Relaxed structures from a DFT study of Cu on Si's site at the C core of the basal 90° Shockley partial in SiC (P63mc)

They can include metastable forms and reference structures, such as a clean host or a free molecule. Learned potentials proposed many of the starting structures, and made any amorphous part.

The defect in the dipole's cell (C448CuSi447, charge -1, net moment 2 μB), relaxed in r2SCAN:
896
Lattice="19.5527 -20.1928 -1.5565 17.7566 20.1928 1.5522 0 0 12.3107" pbc="T T T"
Si 8.955 -2.397 -0.16
C 8.889 -5.503 -0.06
C 17.578 -17.965 -0.013
Si 19.37 -17.342 -0.007
C 19.454 -15.449 -0.009
Si 15.939 -14.795 -0.011
Si 21.243 -14.824 -0.009
C 15.97 -12.905 -0.011
C 21.283 -12.921 -0.012
Si 14.205 -12.274 -0.012
Si 19.512 -12.288 -0.011
Si 24.853 -12.309 -0.018
C 14.204 -10.402 -0.013
C 19.521 -10.397 -0.012
C 24.865 -10.397 -0.014
Si 12.429 -9.788 -0.014
Si 17.743 -9.765 -0.012
Si 23.084 -9.755 -0.012
Si 28.433 -9.759 -0.016
C 12.411 -7.916 -0.02
C 17.722 -7.875 -0.011
C 23.077 -7.844 -0.011
C 28.443 -7.829 -0.009
Si 8.884 -7.351 -0.034
Si 14.17 -7.277 -0.015
Si 19.49 -7.241 -0.011
Si 24.858 -7.197 -0.009
Si 30.235 -7.205 -0.017
C 14.127 -5.402 -0.014
C 19.439 -5.352 -0.01
C 24.831 -5.285 -0.005
C 30.261 -5.287 -0.021
Si 10.646 -4.88 -0.021
Si 5.41 -4.812 -0.018
Si 15.872 -4.745 -0.013
Si 21.202 -4.706 -0.011
Si 32.082 -4.689 -0.011
Si 26.619 -4.617 0.03
C 10.646 -3.051 -0.014
C 5.49 -2.927 -0.013
C 15.769 -2.856 -0.009
C 21.09 -2.812 -0.013
C 32.164 -2.783 -0.016
Si 3.791 -2.238 0.015
Si 13.976 -2.247 -0.012
Si 19.268 -2.197 -0.01
Si 24.643 -2.115 0.01
Si 30.376 -2.107 -0.029
C 13.765 -0.363 0.006
C 19.065 -0.313 -0.005
C 36.011 -0.304 -0.004
C 26.566 -2.683 0.09
C 4.052 -0.346 0.076
Si 5.932 0.243 0.129
Si 11.968 0.254 0.065
Si 27.171 0.538 0.37
Si 9.386 0.208 1.242
C 8.063 -3.037 1.38
Si 25.08 0.535 1.401
C 8.96 2.102 1.428
C 20.23 -17.98 1.535
C 22.118 -15.466 1.532
C 16.806 -15.432 1.528
Si 23.919 -14.851 1.525
Si 18.584 -14.808 1.528
C 13.326 -12.883 1.528
C 18.623 -12.912 1.527
C 23.952 -12.938 1.523
Si 16.856 -12.281 1.527
Si 22.178 -12.295 1.526
C 11.549 -10.41 1.526
C 16.859 -10.399 1.526
C 22.191 -10.394 1.527
C 27.539 -10.406 1.523
Si 9.773 -9.806 1.524
Si 15.084 -9.774 1.525
Si 20.409 -9.762 1.527
Si 25.761 -9.753 1.525
C 9.765 -7.943 1.512
C 15.063 -7.892 1.523
C 20.392 -7.863 1.528
C 25.763 -7.83 1.529
Si 11.53 -7.321 1.525
Si 16.824 -7.254 1.526
Si 22.168 -7.225 1.528
Si 27.549 -7.187 1.534
C 6.255 -5.459 1.52
C 11.509 -5.462 1.528
C 16.772 -5.371 1.527
C 22.121 -5.331 1.529
C 27.558 -5.267 1.546
Si 8.028 -4.881 1.464
Si 13.24 -4.78 1.525
Si 18.526 -4.725 1.527
Si 23.893 -4.675 1.532
Si 29.385 -4.655 1.532
C 2.888 -2.871 1.546
C 13.164 -2.892 1.534
C 18.412 -2.833 1.528
C 23.778 -2.781 1.534
C 29.456 -2.758 1.533
Si 6.37 -2.36 1.535
Si 11.39 -2.298 1.52
Si 16.605 -2.215 1.531
Si 21.94 -2.175 1.53
Si 33.118 -2.173 1.528
C 16.389 -0.331 1.547
C 21.698 -0.293 1.527
C 33.361 -0.28 1.501
Si 19.897 0.328 1.535
Si 35.162 0.336 1.526
Si 29.927 0.395 1.524
C 14.379 2.179 1.541
C 19.726 2.22 1.537
C 24.912 2.387 1.549
Si 5.181 2.796 1.55
Si 10.75 2.762 1.516
Si 16.15 2.818 1.538
Si 21.468 2.865 1.536
Si 31.858 2.894 1.544
C 5.246 4.699 1.539
C 10.683 4.666 1.532
C 16.066 4.712 1.538
C 21.396 4.749 1.543
C 31.921 4.78 1.543
Si 7.056 5.309 1.512
Si 12.467 5.314 1.535
Si 17.835 5.353 1.539
Si 23.146 5.404 1.55
Si 28.426 5.459 1.548
C 7.075 7.233 1.528
C 12.442 7.229 1.539
C 17.797 7.25 1.541
C 23.118 7.282 1.546
C 28.426 7.322 1.542
Si 10.653 7.856 1.538
Si 16.011 7.868 1.541
Si 21.34 7.886 1.543
Si 26.651 7.917 1.548
C 10.658 9.776 1.542
C 16.007 9.765 1.543
C 21.328 9.764 1.542
C 26.644 9.776 1.538
Si 14.229 10.401 1.543
Si 19.557 10.395 1.543
Si 24.867 10.384 1.54
C 14.252 12.309 1.547
C 19.572 12.286 1.545
C 24.866 12.25 1.536
Si 16.041 12.929 1.547
Si 21.348 12.898 1.543
C 16.096 14.824 1.55
C 21.389 14.78 1.545
Si 27.662 -2.092 1.607
C 11.147 -0.408 1.606
C 1.343 -0.317 1.554
Si 3.152 0.302 1.572
Si 14.559 0.284 1.564
C 3.35 2.194 1.555
C 30.083 2.289 1.558
Si 26.662 2.991 1.601
C 26.665 4.847 1.573
Si 17.893 15.449 1.551
C 18.005 17.346 1.558
Si 16.257 17.994 1.554
C 28.157 -0.239 1.737
C 6.74 -0.524 1.769
C 8.265 -0.529 2.5
Si 8.807 -2.357 2.918
Si 8.884 -7.339 3.048
C 8.879 -5.482 3.025
Si 10.619 -4.826 3.049
Si 24.685 -2.119 3.042
C 24.415 -0.237 2.998
C 30.82 -0.248 3.015
Si 22.558 0.36 3.045
Si 7.941 2.723 2.98
C 7.951 4.647 3.031
C 17.574 -17.964 3.067
Si 19.366 -17.341 3.071
C 19.451 -15.448 3.068
Si 15.949 -14.781 3.067
Si 21.241 -14.822 3.068
C 15.977 -12.898 3.067
C 21.281 -12.92 3.065
Si 14.208 -12.276 3.068
Si 19.511 -12.288 3.067
Si 24.855 -12.311 3.059
C 14.207 -10.404 3.065
C 19.52 -10.396 3.066
C 24.866 -10.398 3.064
Si 12.432 -9.793 3.064
Si 17.741 -9.766 3.065
Si 23.085 -9.756 3.065
Si 28.433 -9.758 3.065
C 12.418 -7.926 3.058
C 17.72 -7.875 3.065
C 23.077 -7.845 3.067
C 28.442 -7.828 3.074
Si 14.173 -7.28 3.06
Si 19.489 -7.241 3.066
Si 24.859 -7.199 3.067
Si 30.235 -7.205 3.075
C 14.133 -5.405 3.06
C 19.436 -5.353 3.067
C 24.834 -5.289 3.068
C 30.263 -5.287 3.084
Si 5.41 -4.818 3.069
Si 15.873 -4.744 3.066
Si 21.199 -4.708 3.067
Si 32.089 -4.697 3.075
Si 26.623 -4.62 3.075
C 5.493 -2.941 3.081
C 10.574 -2.934 3.055
C 15.771 -2.853 3.07
C 21.082 -2.816 3.066
C 32.184 -2.801 3.079
C 26.574 -2.687 3.077
Si 3.785 -2.248 3.086
Si 13.977 -2.244 3.078
Si 19.262 -2.199 3.068
Si 30.414 -2.111 3.07
C 13.702 -0.363 3.13
C 3.97 -0.35 3.116
C 19.049 -0.315 3.065
C 36 -0.302 3.077
Si 0.504 0.321 3.096
Si 17.245 0.31 3.075
Si 32.564 0.361 3.053
C 6.065 2.132 3.074
C 11.661 2.127 3.086
C 17.07 2.204 3.075
C 22.356 2.247 3.078
C 32.71 2.255 3.077
C 27.527 2.377 3.147
Si 2.487 2.83 3.096
Si 13.452 2.781 3.085
Si 18.823 2.842 3.074
Si 24.07 2.93 3.099
Si 34.485 2.871 3.077
Si 29.277 2.999 3.093
C 13.376 4.683 3.077
C 18.74 4.73 3.078
C 24.031 4.801 3.099
C 29.3 4.851 3.082
Si 9.758 5.282 3.066
Si 15.155 5.333 3.079
Si 20.498 5.373 3.08
Si 25.782 5.445 3.106
Si 31.07 5.437 3.082
C 9.756 7.213 3.075
C 15.121 7.239 3.08
C 20.463 7.262 3.081
C 25.77 7.311 3.09
Si 7.977 7.864 3.07
Si 13.332 7.859 3.08
Si 18.682 7.876 3.08
Si 23.993 7.904 3.085
Si 29.31 7.92 3.082
C 13.332 9.769 3.082
C 18.672 9.765 3.081
C 23.983 9.77 3.08
Si 11.554 10.421 3.081
Si 16.898 10.398 3.082
Si 22.211 10.39 3.081
C 11.569 12.346 3.085
C 16.919 12.297 3.085
C 22.216 12.269 3.081
Si 18.7 12.917 3.085
Si 23.99 12.867 3.075
Si 13.367 12.951 3.084
C 18.754 14.807 3.088
C 13.412 14.852 3.086
Si 20.54 15.427 3.087
Si 15.223 15.467 3.088
C 15.329 17.366 3.09
Si 18.912 17.979 3.098
Si 5.765 0.241 3.156
Si 11.82 0.224 3.193
Si 27.876 0.565 3.442
Si 8.337 0.214 4.31
C 8.058 -3.008 4.506
Si 29.97 0.541 4.472
C 8.792 2.085 4.51
C 20.229 -17.978 4.609
Si 22.037 -17.359 4.614
C 22.118 -15.464 4.606
C 16.804 -15.435 4.607
Si 18.584 -14.81 4.608
Si 23.919 -14.849 4.6
C 13.323 -12.89 4.606
C 18.622 -12.913 4.606
C 23.952 -12.937 4.598
Si 16.856 -12.281 4.606
Si 22.179 -12.295 4.603
C 11.55 -10.411 4.603
C 16.86 -10.398 4.605
C 22.191 -10.394 4.604
C 27.538 -10.406 4.6
Si 9.774 -9.807 4.599
Si 15.084 -9.773 4.603
Si 20.409 -9.761 4.604
Si 25.76 -9.752 4.603
C 9.766 -7.946 4.585
C 15.063 -7.891 4.601
C 20.394 -7.861 4.604
C 25.761 -7.828 4.607
Si 11.529 -7.32 4.589
Si 16.824 -7.255 4.603
Si 22.17 -7.223 4.605
Si 27.545 -7.178 4.613
C 6.258 -5.463 4.601
C 11.508 -5.458 4.581
C 16.773 -5.372 4.604
C 22.128 -5.326 4.605
C 27.536 -5.242 4.625
Si 8.023 -4.866 4.561
Si 13.249 -4.794 4.6
Si 18.526 -4.726 4.606
Si 23.904 -4.668 4.605
Si 29.34 -4.604 4.609
C 2.889 -2.866 4.626
C 13.184 -2.918 4.606
C 18.415 -2.835 4.607
C 23.813 -2.766 4.596
C 29.339 -2.629 4.605
Si 11.418 -2.357 4.627
Si 6.379 -2.298 4.617
Si 16.612 -2.217 4.61
Si 21.952 -2.173 4.598
Si 33.129 -2.174 4.61
C 1.358 -0.317 4.644
C 16.414 -0.332 4.613
C 21.7 -0.293 4.573
C 33.361 -0.282 4.607
Si 14.6 0.286 4.632
Si 19.897 0.327 4.593
Si 35.159 0.337 4.619
Si 25.12 0.387 4.598
C 3.365 2.189 4.638
C 14.399 2.181 4.616
C 19.722 2.22 4.611
C 24.959 2.285 4.631
C 30.141 2.391 4.621
Si 10.686 2.686 4.604
Si 5.201 2.782 4.633
Si 16.16 2.822 4.616
Si 21.461 2.864 4.614
Si 31.892 2.937 4.618
C 10.651 4.625 4.609
C 5.253 4.689 4.619
C 16.072 4.714 4.616
C 21.393 4.751 4.619
C 26.663 4.833 4.648
C 31.94 4.809 4.619
Si 7.063 5.296 4.591
Si 12.451 5.294 4.615
Si 17.838 5.354 4.617
Si 23.139 5.416 4.626
Si 28.426 5.448 4.631
C 7.078 7.226 4.606
C 12.434 7.218 4.617
C 17.799 7.251 4.619
C 23.114 7.29 4.624
C 28.426 7.316 4.623
Si 10.652 7.857 4.614
Si 16.012 7.868 4.619
Si 21.338 7.889 4.621
Si 26.651 7.915 4.626
C 10.658 9.777 4.618
C 16.007 9.765 4.62
C 21.327 9.766 4.62
C 26.644 9.774 4.616
Si 14.229 10.404 4.62
Si 19.556 10.395 4.621
Si 24.869 10.385 4.618
C 14.251 12.313 4.623
C 19.571 12.286 4.623
C 24.867 12.254 4.614
Si 16.041 12.93 4.624
Si 21.346 12.897 4.622
C 16.096 14.825 4.626
C 21.388 14.778 4.624
Si 17.893 15.451 4.628
C 18.003 17.349 4.635
Si 16.254 17.995 4.631
Si 27.381 -2.064 4.673
C 6.588 -0.402 4.701
Si 3.179 0.298 4.672
Si 26.668 2.973 4.675
C 11.032 -0.527 4.829
C 26.896 -0.232 4.798
C 9.483 -0.554 5.518
Si 8.985 -2.379 5.977
C 17.578 -17.965 6.143
Si 19.37 -17.342 6.148
C 19.454 -15.449 6.147
Si 15.939 -14.795 6.145
Si 21.244 -14.824 6.146
C 15.97 -12.905 6.144
C 21.283 -12.921 6.143
Si 14.206 -12.274 6.143
Si 19.512 -12.288 6.144
Si 24.854 -12.31 6.137
C 14.205 -10.402 6.142
C 19.521 -10.397 6.143
C 24.865 -10.397 6.141
Si 12.429 -9.789 6.141
Si 17.743 -9.766 6.143
Si 23.084 -9.755 6.143
Si 28.433 -9.759 6.14
C 12.412 -7.917 6.136
C 17.722 -7.876 6.141
C 23.077 -7.845 6.144
C 28.442 -7.829 6.146
Si 8.885 -7.351 6.122
Si 14.172 -7.281 6.141
Si 19.49 -7.241 6.143
Si 24.858 -7.197 6.146
Si 30.235 -7.205 6.138
C 8.892 -5.504 6.096
C 14.132 -5.408 6.142
C 19.44 -5.353 6.143
C 30.261 -5.287 6.135
Si 10.648 -4.881 6.137
Si 5.41 -4.811 6.138
Si 15.876 -4.748 6.145
Si 21.203 -4.707 6.143
Si 32.082 -4.689 6.144
C 10.66 -3.055 6.148
C 5.489 -2.926 6.143
C 15.78 -2.86 6.149
C 21.092 -2.812 6.139
C 32.164 -2.783 6.14
Si 19.271 -2.198 6.143
Si 30.376 -2.107 6.127
C 19.072 -0.313 6.14
C 24.236 -0.261 6.101
C 30.643 -0.215 6.079
Si 22.491 0.35 6.125
Si 32.497 0.371 6.125
C 11.687 2.13 6.14
C 22.346 2.245 6.149
Si 7.954 2.722 6.099
C 7.955 4.649 6.127
Si 9.757 5.291 6.143
C 9.755 7.22 6.149
Si 7.977 7.866 6.147
C 24.831 -5.285 6.151
Si 26.619 -4.617 6.185
C 26.566 -2.683 6.246
Si 13.991 -2.252 6.154
Si 3.791 -2.237 6.171
Si 24.643 -2.115 6.165
C 13.8 -0.368 6.168
C 4.051 -0.345 6.232
C 36.01 -0.304 6.151
Si 12.003 0.234 6.228
Si 0.499 0.323 6.17
Si 17.256 0.308 6.153
C 6.095 2.142 6.189
C 17.07 2.202 6.155
C 32.698 2.257 6.156
C 27.515 2.354 6.226
Si 13.464 2.789 6.153
Si 18.823 2.839 6.154
Si 24.064 2.934 6.153
Si 29.268 2.947 6.175
Si 34.481 2.868 6.159
C 13.381 4.689 6.153
C 18.741 4.728 6.157
C 24.028 4.803 6.158
C 29.293 4.82 6.168
Si 15.157 5.335 6.155
Si 20.499 5.371 6.159
Si 25.782 5.443 6.18
Si 31.063 5.426 6.16
C 15.123 7.24 6.156
C 20.463 7.261 6.16
C 25.769 7.309 6.167
Si 13.333 7.858 6.155
Si 18.681 7.876 6.159
Si 23.993 7.903 6.163
Si 29.31 7.921 6.159
C 13.334 9.767 6.157
C 18.672 9.764 6.16
C 23.983 9.769 6.158
Si 11.556 10.415 6.159
Si 16.898 10.398 6.16
Si 22.211 10.39 6.159
C 11.575 12.334 6.163
C 16.918 12.298 6.162
C 22.217 12.269 6.159
Si 13.37 12.948 6.164
Si 18.7 12.918 6.162
Si 23.992 12.866 6.155
C 13.418 14.849 6.168
C 18.753 14.809 6.166
Si 20.54 15.43 6.166
Si 15.226 15.466 6.167
C 15.335 17.364 6.171
Si 18.913 17.98 6.178
Si 5.933 0.245 6.29
Si 27.17 0.538 6.526
Si 9.433 0.211 7.388
C 8.072 -3.025 7.522
Si 8.032 -4.873 7.615
Si 25.079 0.535 7.557
C 8.961 2.1 7.573
C 20.23 -17.98 7.691
C 22.119 -15.466 7.687
C 16.806 -15.432 7.683
Si 23.921 -14.851 7.68
Si 18.584 -14.808 7.684
C 13.326 -12.883 7.683
C 18.623 -12.913 7.683
C 23.953 -12.938 7.678
Si 16.856 -12.281 7.682
Si 22.179 -12.295 7.682
C 11.549 -10.411 7.681
C 16.86 -10.399 7.681
C 22.191 -10.394 7.682
C 27.539 -10.405 7.678
Si 9.773 -9.806 7.679
Si 15.084 -9.775 7.681
Si 20.409 -9.762 7.682
Si 25.761 -9.753 7.68
C 9.765 -7.944 7.668
C 15.064 -7.894 7.679
C 20.392 -7.863 7.683
C 25.762 -7.83 7.684
Si 11.531 -7.322 7.681
Si 16.826 -7.258 7.68
Si 22.167 -7.226 7.683
Si 27.549 -7.187 7.689
C 6.258 -5.456 7.674
C 11.511 -5.466 7.683
C 16.778 -5.379 7.68
C 22.121 -5.331 7.684
C 27.558 -5.266 7.701
Si 13.244 -4.782 7.681
Si 18.529 -4.728 7.682
Si 23.893 -4.676 7.687
Si 29.385 -4.655 7.688
C 2.887 -2.871 7.7
C 13.178 -2.904 7.69
C 18.423 -2.837 7.682
C 23.778 -2.781 7.689
C 29.456 -2.758 7.688
Si 6.376 -2.355 7.687
Si 11.415 -2.282 7.689
Si 16.62 -2.219 7.69
Si 21.94 -2.175 7.685
Si 33.118 -2.173 7.683
C 11.154 -0.429 7.698
C 1.342 -0.317 7.709
C 16.429 -0.335 7.688
C 21.698 -0.294 7.682
C 33.36 -0.28 7.657
Si 3.151 0.303 7.728
Si 14.595 0.264 7.732
Si 19.896 0.326 7.69
Si 35.162 0.336 7.681
Si 29.926 0.395 7.679
C 3.35 2.195 7.71
C 14.382 2.167 7.698
C 19.725 2.219 7.693
C 30.083 2.289 7.713
C 24.911 2.386 7.705
Si 5.182 2.797 7.705
Si 10.748 2.769 7.678
Si 16.145 2.813 7.696
Si 21.467 2.864 7.692
Si 31.858 2.894 7.699
C 5.247 4.699 7.694
C 10.678 4.68 7.675
C 16.067 4.71 7.694
C 21.396 4.749 7.698
C 26.665 4.846 7.728
C 31.921 4.78 7.699
Si 7.058 5.307 7.667
Si 12.465 5.313 7.693
Si 17.834 5.351 7.695
Si 23.145 5.403 7.705
Si 28.426 5.458 7.703
C 7.077 7.232 7.683
C 12.443 7.23 7.694
C 17.797 7.249 7.697
C 23.118 7.282 7.702
C 28.426 7.322 7.698
Si 10.653 7.855 7.692
Si 16.011 7.867 7.697
Si 21.34 7.886 7.699
Si 26.65 7.916 7.703
C 10.658 9.776 7.697
C 16.007 9.764 7.698
C 21.329 9.764 7.698
C 26.644 9.776 7.694
Si 14.229 10.401 7.699
Si 19.557 10.395 7.699
Si 24.868 10.384 7.696
C 14.252 12.309 7.702
C 19.572 12.286 7.7
C 24.867 12.25 7.692
Si 16.041 12.929 7.702
Si 21.348 12.899 7.699
C 16.096 14.824 7.705
C 21.389 14.78 7.701
Si 17.892 15.449 7.706
C 18.004 17.346 7.713
Si 16.257 17.994 7.709
Si 27.662 -2.092 7.762
Si 26.662 2.991 7.756
C 6.747 -0.521 7.924
C 28.157 -0.239 7.892
C 8.282 -0.523 8.642
Si 8.814 -2.352 9.062
Si 7.944 2.715 9.133
C 17.574 -17.964 9.222
Si 19.366 -17.341 9.227
C 19.452 -15.448 9.224
Si 15.949 -14.781 9.223
Si 21.241 -14.823 9.223
C 15.977 -12.898 9.222
C 21.282 -12.92 9.221
Si 14.208 -12.276 9.223
Si 19.511 -12.288 9.222
Si 24.856 -12.312 9.215
C 14.207 -10.405 9.221
C 19.52 -10.397 9.222
C 24.867 -10.398 9.219
Si 12.432 -9.793 9.219
Si 17.742 -9.767 9.221
Si 23.085 -9.756 9.221
Si 28.433 -9.759 9.22
C 12.419 -7.927 9.214
C 17.721 -7.877 9.221
C 23.077 -7.845 9.222
C 28.442 -7.828 9.229
Si 8.884 -7.337 9.201
Si 14.173 -7.279 9.217
Si 19.489 -7.242 9.222
Si 24.859 -7.199 9.223
Si 30.235 -7.205 9.231
C 8.879 -5.479 9.177
C 14.136 -5.406 9.217
C 19.437 -5.355 9.223
C 24.833 -5.289 9.223
C 30.263 -5.287 9.239
Si 5.411 -4.817 9.223
Si 10.62 -4.826 9.201
Si 15.884 -4.754 9.221
Si 21.2 -4.709 9.223
Si 32.089 -4.697 9.23
Si 26.622 -4.62 9.23
C 5.495 -2.94 9.232
C 10.572 -2.939 9.199
C 15.796 -2.88 9.225
C 21.085 -2.817 9.223
C 32.183 -2.802 9.235
C 26.574 -2.687 9.233
Si 3.786 -2.247 9.239
Si 14.011 -2.248 9.227
Si 19.266 -2.201 9.225
Si 24.684 -2.12 9.198
Si 30.414 -2.111 9.225
C 13.844 -0.429 9.249
C 19.055 -0.318 9.223
C 36 -0.302 9.232
C 24.413 -0.237 9.154
C 30.82 -0.248 9.17
Si 17.249 0.304 9.232
Si 22.555 0.359 9.201
Si 32.564 0.361 9.208
C 6.064 2.132 9.227
C 11.616 2.216 9.231
C 17.069 2.2 9.231
C 22.355 2.246 9.234
C 32.71 2.255 9.232
Si 13.421 2.751 9.234
Si 18.82 2.839 9.23
Si 34.485 2.871 9.233
Si 29.277 2.999 9.248
C 7.952 4.643 9.186
C 13.375 4.679 9.231
C 18.74 4.728 9.233
C 29.3 4.851 9.238
Si 9.759 5.282 9.221
Si 15.15 5.328 9.234
Si 20.497 5.372 9.236
Si 31.07 5.437 9.237
C 9.756 7.215 9.23
C 15.121 7.238 9.235
C 20.462 7.261 9.237
C 25.769 7.311 9.246
Si 7.978 7.865 9.226
Si 13.332 7.858 9.236
Si 18.681 7.876 9.236
Si 23.993 7.904 9.241
Si 29.31 7.92 9.237
C 13.332 9.768 9.238
C 18.672 9.764 9.237
C 23.983 9.77 9.235
Si 11.553 10.419 9.236
Si 16.898 10.398 9.237
Si 22.211 10.39 9.236
C 11.569 12.345 9.24
C 16.919 12.297 9.24
C 22.217 12.27 9.237
Si 18.7 12.917 9.24
Si 23.992 12.87 9.23
Si 13.367 12.951 9.239
C 18.754 14.807 9.244
C 13.412 14.852 9.241
Si 20.54 15.427 9.242
Si 15.223 15.467 9.244
C 15.328 17.366 9.245
C 3.97 -0.35 9.269
Si 5.767 0.242 9.308
Si 0.504 0.321 9.251
C 27.527 2.377 9.303
Si 2.487 2.83 9.251
Si 24.07 2.929 9.254
C 24.03 4.801 9.255
Si 25.782 5.445 9.262
Si 18.912 17.979 9.253
Cu 11.892 0.2 9.427
Si 27.876 0.565 9.598
Si 8.344 0.21 10.467
Si 29.97 0.541 10.628
C 9.766 -7.945 10.74
Si 11.529 -7.319 10.743
C 11.506 -5.458 10.735
Si 8.023 -4.865 10.713
C 8.057 -3.005 10.656
C 21.698 -0.293 10.732
C 8.784 2.078 10.672
Si 10.674 2.682 10.738
Si 7.065 5.294 10.746
C 20.229 -17.978 10.765
Si 22.037 -17.36 10.769
C 22.118 -15.464 10.761
C 16.804 -15.435 10.762
Si 18.584 -14.809 10.763
Si 23.919 -14.849 10.755
C 13.322 -12.889 10.762
C 18.622 -12.913 10.762
C 23.953 -12.937 10.754
Si 16.856 -12.28 10.762
Si 22.179 -12.295 10.759
C 11.55 -10.41 10.758
C 16.86 -10.398 10.761
C 22.191 -10.394 10.76
C 27.538 -10.406 10.755
Si 9.773 -9.807 10.754
Si 15.084 -9.773 10.759
Si 20.409 -9.761 10.76
Si 25.76 -9.752 10.758
C 15.063 -7.891 10.758
C 20.394 -7.861 10.761
C 25.761 -7.828 10.762
Si 16.825 -7.257 10.761
Si 22.17 -7.223 10.761
Si 27.545 -7.178 10.768
C 6.258 -5.462 10.755
C 16.776 -5.378 10.764
C 22.127 -5.326 10.762
C 27.535 -5.242 10.78
Si 13.243 -4.784 10.752
Si 18.527 -4.727 10.762
Si 23.904 -4.668 10.76
Si 29.34 -4.604 10.764
C 2.891 -2.866 10.78
C 13.17 -2.906 10.754
C 18.418 -2.837 10.766
C 23.812 -2.766 10.752
C 29.338 -2.63 10.76
Si 6.377 -2.297 10.768
Si 11.396 -2.333 10.751
Si 16.615 -2.218 10.763
Si 21.951 -2.173 10.755
Si 33.129 -2.174 10.765
Si 27.381 -2.064 10.828
C 6.586 -0.402 10.849
C 1.358 -0.317 10.799
C 16.425 -0.334 10.78
C 33.361 -0.282 10.763
Si 3.18 0.297 10.826
Si 14.589 0.27 10.759
Si 19.893 0.326 10.753
Si 35.159 0.337 10.774
Si 25.12 0.387 10.753
C 3.365 2.189 10.794
C 14.39 2.172 10.767
C 19.72 2.219 10.767
C 24.959 2.285 10.786
C 30.141 2.391 10.777
Si 5.202 2.781 10.788
Si 16.149 2.815 10.767
Si 21.46 2.864 10.769
Si 31.892 2.937 10.773
Si 26.668 2.973 10.83
C 10.643 4.636 10.774
C 5.254 4.688 10.774
C 16.069 4.71 10.771
C 21.393 4.75 10.774
C 26.663 4.833 10.804
C 31.94 4.809 10.774
Si 12.445 5.29 10.765
Si 17.835 5.352 10.772
Si 23.139 5.416 10.781
Si 28.425 5.448 10.786
C 7.079 7.224 10.761
C 12.434 7.217 10.771
C 17.798 7.25 10.774
C 23.114 7.29 10.779
C 28.426 7.316 10.778
Si 10.651 7.855 10.77
Si 16.012 7.867 10.773
Si 21.338 7.889 10.776
Si 26.651 7.915 10.781
C 10.657 9.776 10.774
C 16.007 9.765 10.776
C 21.327 9.766 10.775
C 26.644 9.774 10.771
Si 14.229 10.404 10.775
Si 19.556 10.395 10.776
Si 24.869 10.385 10.773
C 14.251 12.312 10.778
C 19.571 12.286 10.778
C 24.867 12.255 10.768
Si 16.041 12.93 10.779
Si 21.347 12.898 10.777
C 16.096 14.825 10.782
C 21.389 14.778 10.779
Si 17.893 15.451 10.783
C 18.003 17.349 10.79
Si 16.254 17.995 10.787
C 26.896 -0.232 10.953
C 10.876 -0.564 11.13
C 9.429 -0.568 11.754
C 30.643 -0.215 12.235
C 24.236 -0.261 12.257
Si 0.5 0.322 12.325
Si 17.245 0.308 12.314
Si 22.491 0.35 12.281
Si 32.497 0.371 12.28
C 6.094 2.141 12.346
C 11.679 2.138 12.297
C 17.067 2.203 12.311
C 22.346 2.246 12.304
C 32.698 2.257 12.311
Si 7.951 2.722 12.254
Si 13.46 2.791 12.295
Si 18.821 2.838 12.309
Si 24.065 2.934 12.308
Si 29.268 2.948 12.331
Si 34.481 2.868 12.315
C 7.954 4.648 12.286
C 13.379 4.689 12.306
C 18.74 4.728 12.312
C 24.028 4.803 12.313
C 29.293 4.82 12.324
Si 9.757 5.29 12.302
Si 15.156 5.335 12.307
Si 20.498 5.371 12.314
Si 25.782 5.443 12.335
Si 31.063 5.426 12.315
C 9.755 7.219 12.311
C 15.123 7.24 12.311
C 20.463 7.261 12.315
C 25.769 7.31 12.322
Si 7.977 7.865 12.304
Si 13.332 7.857 12.308
Si 18.681 7.876 12.314
Si 23.993 7.903 12.318
Si 29.31 7.921 12.315
C 13.334 9.766 12.313
C 18.672 9.764 12.315
C 23.983 9.769 12.313
Si 11.555 10.415 12.314
Si 16.898 10.398 12.315
Si 22.211 10.39 12.314
C 11.575 12.334 12.318
C 16.919 12.298 12.318
C 22.217 12.269 12.314
Si 13.37 12.948 12.319
Si 18.7 12.918 12.317
Si 23.992 12.867 12.309
C 13.418 14.849 12.323
C 18.754 14.809 12.321
Si 20.54 15.43 12.321
Si 15.226 15.466 12.322
C 15.335 17.364 12.326
Si 18.914 17.98 12.333
C 27.515 2.354 12.381
